Relaxed structures: Pnma NiSi(111) on R-3m GeSb2Te4(0001)

3 cells of NiSi(111) on 7 of GeSb2Te4(0001), with [10-1] along [10-10]; the film is strained by +1.5% and −4.9% in the plane and +1.3% along its normal. The learned potential PET-MAD placed the film on the substrate, for up to three pairs of terminations. DFT then relaxed up to 6 Å on each side of the interface, with the rest of the substrate held and the rest of the film rigid, and the same atoms of each slab alone.

The strained slab of Pnma NiSi(111) alone (60 Ni and 60 Si atoms), relaxed in r2SCAN+rVV10:
120
Lattice="0 7.3783 0 -14.9094 -3.6891 0 0 0 25.6" pbc="T T F"
Si -11.434 0.916 6.999
Si -1.494 0.916 6.999
Si -6.464 4.605 6.999
Ni -14.212 -2.564 7.245
Si -14.584 -0.312 7.198
Si -4.645 -0.312 7.198
Ni -9.242 1.125 7.245
Si -9.614 3.377 7.198
Ni -4.272 4.814 7.245
Si -7.042 0.431 7.315
Si -12.011 4.12 7.315
Si -2.072 4.12 7.315
Ni -12.3 -1.045 7.558
Ni -7.33 2.644 7.558
Ni -2.361 6.333 7.558
Si -9.987 -1.05 7.674
Si -5.017 2.639 7.674
Si -0.047 6.329 7.674
Ni -13.296 1.177 8.362
Ni -3.357 1.177 8.362
Ni -8.327 4.866 8.362
Ni -6.146 -1.228 8.727
Ni -11.116 2.462 8.727
Ni -1.177 2.462 8.727
Si -14.355 -2.791 9.434
Si -9.386 0.898 9.434
Si -4.416 4.587 9.434
Ni -12.1 -2.638 9.669
Si -12.234 -0.373 9.75
Si -2.295 -0.373 9.75
Ni -7.13 1.051 9.669
Si -7.265 3.316 9.75
Ni -2.16 4.74 9.669
Si -14.802 0.211 9.873
Si -4.862 0.211 9.873
Si -9.832 3.9 9.873
Ni -10.013 -1.242 10.051
Ni -5.043 2.447 10.051
Ni -0.073 6.136 10.051
Si -7.77 -1.115 10.251
Si -12.74 2.574 10.251
Si -2.8 2.574 10.251
Ni -11.003 1.075 10.989
Ni -1.063 1.075 10.989
Ni -6.033 4.764 10.989
Ni -13.784 -1.332 11.241
Ni -8.814 2.357 11.241
Ni -3.844 6.046 11.241
Si -12.085 -2.874 11.932
Si -7.115 0.815 11.932
Si -2.145 4.504 11.932
Ni -14.804 0.942 12.184
Ni -4.864 0.942 12.184
Ni -9.834 4.631 12.184
Si -10.014 -0.521 12.319
Si -5.044 3.168 12.319
Si -0.074 6.857 12.319
Si -12.54 0.134 12.423
Si -2.6 0.134 12.423
Si -7.57 3.823 12.423
Ni -7.754 -1.329 12.559
Ni -12.723 2.36 12.559
Ni -2.784 2.36 12.559
Si -5.497 -1.207 12.797
Si -10.467 2.482 12.797
Si -0.528 2.482 12.797
Ni -13.729 -2.718 13.469
Ni -8.759 0.972 13.469
Ni -3.789 4.661 13.469
Ni -11.551 -1.448 13.768
Ni -6.581 2.241 13.768
Ni -1.611 5.93 13.768
Si -14.81 0.722 14.464
Si -4.871 0.722 14.464
Si -9.84 4.411 14.464
Ni -12.551 0.852 14.677
Ni -2.611 0.852 14.677
Ni -7.581 4.541 14.677
Si -7.727 -0.57 14.837
Si -12.697 3.119 14.837
Si -2.757 3.119 14.837
Si -10.316 0.045 14.927
Si -0.376 0.045 14.927
Si -5.346 3.734 14.927
Ni -10.474 2.287 15.078
Ni -0.535 2.287 15.078
Ni -5.505 5.976 15.078
Si -13.184 -1.324 15.31
Si -8.214 2.365 15.31
Si -3.244 6.054 15.31
Ni -6.477 0.846 16.068
Ni -11.447 4.535 16.068
Ni -1.507 4.535 16.068
Ni -9.303 -1.501 16.189
Ni -14.273 2.188 16.189
Ni -4.333 2.188 16.189
Si -12.511 0.581 16.939
Si -2.571 0.581 16.939
Si -7.541 4.27 16.939
Ni -10.232 0.705 17.149
Ni -0.292 0.705 17.149
Ni -5.262 4.394 17.149
Si -5.495 -0.76 17.447
Si -10.464 2.93 17.447
Si -0.525 2.929 17.447
Ni -13.22 -1.508 17.541
Ni -8.251 2.181 17.541
Ni -3.281 5.87 17.541
Si -8.088 -0.088 17.572
Si -13.057 3.602 17.572
Si -3.118 3.602 17.572
Si -10.976 -1.317 17.872
Si -6.006 2.372 17.872
Si -1.036 6.061 17.872
Ni -14.294 0.914 18.268
Ni -4.354 0.914 18.268
Ni -9.324 4.603 18.268
Ni -7.085 -1.749 18.607
Ni -12.055 1.94 18.607
Ni -2.115 1.941 18.607
